Relaxed surfaces of Co2Sn3Te3 (R-3)

Miller indices refer to the conventional cell with roughly a = 12.9 Å, c = 15.8 Å. A slab's termination, or an adsorbate's site, needn't be the most stable one. Unless it was free, the lattice is the bulk crystal's, which may come from another functional.

A (10-11) slab with C added as an adsorbate (1 C, 8 Co, 12 Sn and 12 Te atoms), relaxed in RPBE with the first 18 atoms held:
33
Lattice="9.281 0 0 -0.0133 9.2809 0 0 0 23.54" pbc="T T F"
Te 7.931 6.094 5.909
Sn 8.089 3.151 6.12
Te 4.699 7.788 7.135
Te 1.439 0.022 7.377
Sn 4.685 1.565 7.585
Sn 7.796 9.28 7.932
Co 2.313 2.234 8.19
Co 6.898 6.95 8.197
Co 2.485 7.109 8.175
Co 6.982 2.331 8.364
Sn 0.078 6.249 8.492
Sn 3.15 4.65 8.715
Te 0.086 3.216 8.906
Te 6.1 4.655 9.113
Sn 2.956 1.543 10.502
Sn 6.259 7.685 10.538
Te 3.139 7.82 10.451
Te 6.075 1.407 10.589
Te 9.225 6.023 11.896
Te 3.135 4.568 11.979
Sn 6.081 4.524 12.289
Sn 9.132 2.9 12.406
Co 2.214 6.877 12.701
Co 6.747 2.104 12.855
Co 2.303 2.276 12.868
Co 7.011 6.898 12.985
Sn 1.389 9.217 13.132
Sn 4.563 7.708 13.445
Te 7.806 9.264 13.874
Te 4.527 1.427 13.951
C 8.11 6.253 14.095
Sn 0.987 5.989 14.885
Te 1.086 3.054 15.092

A (10-11) slab with C added as an adsorbate (1 C, 8 Co, 12 Sn and 12 Te atoms), relaxed in RPBE with the first 18 atoms held:
33
Lattice="9.281 0 0 -0.0133 9.2809 0 0 0 23.54" pbc="T T F"
Te 7.931 6.094 5.909
Sn 8.089 3.151 6.12
Te 4.699 7.788 7.135
Te 1.439 0.022 7.377
Sn 4.685 1.565 7.585
Sn 7.796 9.28 7.932
Co 2.313 2.234 8.19
Co 6.898 6.95 8.197
Co 2.485 7.109 8.175
Co 6.982 2.331 8.364
Sn 0.078 6.249 8.492
Sn 3.15 4.65 8.715
Te 0.086 3.216 8.906
Te 6.1 4.655 9.113
Sn 2.956 1.543 10.502
Sn 6.259 7.685 10.538
Te 3.139 7.82 10.451
Te 6.075 1.407 10.589
Sn 9.207 2.978 11.887
Te 9.13 6.072 11.868
Te 3.094 4.574 12.047
Sn 6.046 4.635 12.317
Co 2.183 6.899 12.705
Co 2.204 2.294 12.858
Co 6.948 6.975 12.864
Co 6.923 2.26 13.017
Sn 1.379 9.224 13.134
Sn 4.53 7.668 13.486
Te 7.784 9.107 13.921
Te 4.461 1.44 13.973
C 8.065 2.77 14.158
Sn 0.448 6.367 14.704
Te 0.708 3.067 14.968

A (10-11) slab with C added as an adsorbate (1 C, 8 Co, 12 Sn and 12 Te atoms), relaxed in RPBE with the first 18 atoms held:
33
Lattice="9.281 0 0 -0.0133 9.2809 0 0 0 23.54" pbc="T T F"
Te 7.931 6.094 5.909
Sn 8.089 3.151 6.12
Te 4.699 7.788 7.135
Te 1.439 0.022 7.377
Sn 4.685 1.565 7.585
Sn 7.796 9.28 7.932
Co 2.313 2.234 8.19
Co 6.898 6.95 8.197
Co 2.485 7.109 8.175
Co 6.982 2.331 8.364
Sn 0.078 6.249 8.492
Sn 3.15 4.65 8.715
Te 0.086 3.216 8.906
Te 6.1 4.655 9.113
Sn 2.956 1.543 10.502
Sn 6.259 7.685 10.538
Te 3.139 7.82 10.451
Te 6.075 1.407 10.589
Te 3.166 4.592 11.857
Te 9.14 6.113 11.855
Sn 9.138 2.962 12.272
Sn 6.11 4.576 12.34
Co 6.763 2.138 12.847
Co 2.287 2.383 12.846
Co 2.189 6.814 12.802
Co 6.973 6.952 12.911
Sn 1.459 9.274 13.176
Sn 4.584 7.691 13.451
Te 7.836 9.26 13.714
Te 4.522 1.453 13.924
C 1.3 5.983 14.125
Te 1.436 3.855 14.86
Sn 8.442 6.031 14.939

A (10-11) slab with C added as an adsorbate (1 C, 8 Co, 12 Sn and 12 Te atoms), relaxed in RPBE with the first 18 atoms held:
33
Lattice="9.281 0 0 -0.0133 9.2809 0 0 0 23.54" pbc="T T F"
Te 7.931 6.094 5.909
Sn 8.089 3.151 6.12
Te 4.699 7.788 7.135
Te 1.439 0.022 7.377
Sn 4.685 1.565 7.585
Sn 7.796 9.28 7.932
Co 2.313 2.234 8.19
Co 6.898 6.95 8.197
Co 2.485 7.109 8.175
Co 6.982 2.331 8.364
Sn 0.078 6.249 8.492
Sn 3.15 4.65 8.715
Te 0.086 3.216 8.906
Te 6.1 4.655 9.113
Sn 2.956 1.543 10.502
Sn 6.259 7.685 10.538
Te 3.139 7.82 10.451
Te 6.075 1.407 10.589
Te 3.101 4.579 11.935
Te 9.12 6.054 12.154
Sn 6.024 4.659 12.3
Sn 9.174 3.056 12.618
Co 2.232 6.916 12.689
Co 2.314 2.29 12.863
Co 6.893 7.04 12.865
Sn 1.391 9.247 13.112
Co 6.761 2.271 13.184
Sn 4.519 7.732 13.461
Te 7.791 9.188 13.831
Te 4.415 1.414 14.094
C 6.972 2.981 14.605
Sn 1.125 6.132 14.956
Te 1.371 3.2 15.169

A (10-11) slab with CH3 added as an adsorbate (1 C, 8 Co, 3 H, 12 Sn and 12 Te atoms), relaxed in RPBE with the first 18 atoms held:
36
Lattice="9.281 0 0 -0.0133 9.2809 0 0 0 23.54" pbc="T T F"
Te 7.931 6.094 5.909
Sn 8.089 3.151 6.12
Te 4.699 7.788 7.135
Te 1.439 0.022 7.377
Sn 4.685 1.565 7.585
Sn 7.796 9.28 7.932
Co 2.313 2.234 8.19
Co 6.898 6.95 8.197
Co 2.485 7.109 8.175
Co 6.982 2.331 8.364
Sn 0.078 6.249 8.492
Sn 3.15 4.65 8.715
Te 0.086 3.216 8.906
Te 6.1 4.655 9.113
Sn 2.956 1.543 10.502
Sn 6.259 7.685 10.538
Te 3.139 7.82 10.451
Te 6.075 1.407 10.589
Te 3.144 4.569 11.899
Te 9.14 6.042 12.114
Sn 6.092 4.587 12.328
Sn 9.156 2.996 12.47
Co 2.273 6.904 12.714
Co 2.311 2.298 12.848
Co 6.925 7.001 12.843
Co 6.762 2.135 12.856
Sn 1.423 9.239 13.099
Sn 4.586 7.744 13.422
Te 7.805 9.227 13.643
Te 4.544 1.453 13.911
Sn 1.459 5.925 14.838
Te 1.334 3.117 15.156
H 8.677 6.907 16.4
C 0.452 6.727 16.634
H 0.929 7.671 16.924
H 0.538 5.99 17.44

A (10-11) slab (8 Co, 12 Sn and 12 Te atoms), relaxed in RPBE with the first 18 atoms held:
32
Lattice="9.281 0 0 -0.0133 9.2809 0 0 0 23.54" pbc="T T F"
Te 7.931 6.094 5.909
Sn 8.089 3.151 6.12
Te 4.699 7.788 7.135
Te 1.439 0.022 7.377
Sn 4.685 1.565 7.585
Sn 7.796 9.28 7.932
Co 2.313 2.234 8.19
Co 6.898 6.95 8.197
Co 2.485 7.109 8.175
Co 6.982 2.331 8.364
Sn 0.078 6.249 8.492
Sn 3.15 4.65 8.715
Te 0.086 3.216 8.906
Te 6.1 4.655 9.113
Sn 2.956 1.543 10.502
Sn 6.259 7.685 10.538
Te 3.139 7.82 10.451
Te 6.075 1.407 10.589
Te 3.119 4.574 11.926
Te 9.134 6.016 12.136
Sn 6.069 4.578 12.324
Sn 9.142 2.979 12.545
Co 2.239 6.895 12.68
Co 2.321 2.278 12.844
Co 6.905 6.994 12.848
Co 6.735 2.119 12.863
Sn 1.413 9.229 13.111
Sn 4.535 7.667 13.455
Te 7.78 9.206 13.659
Te 4.522 1.443 13.91
Sn 1.136 6.075 14.923
Te 1.282 3.131 15.129
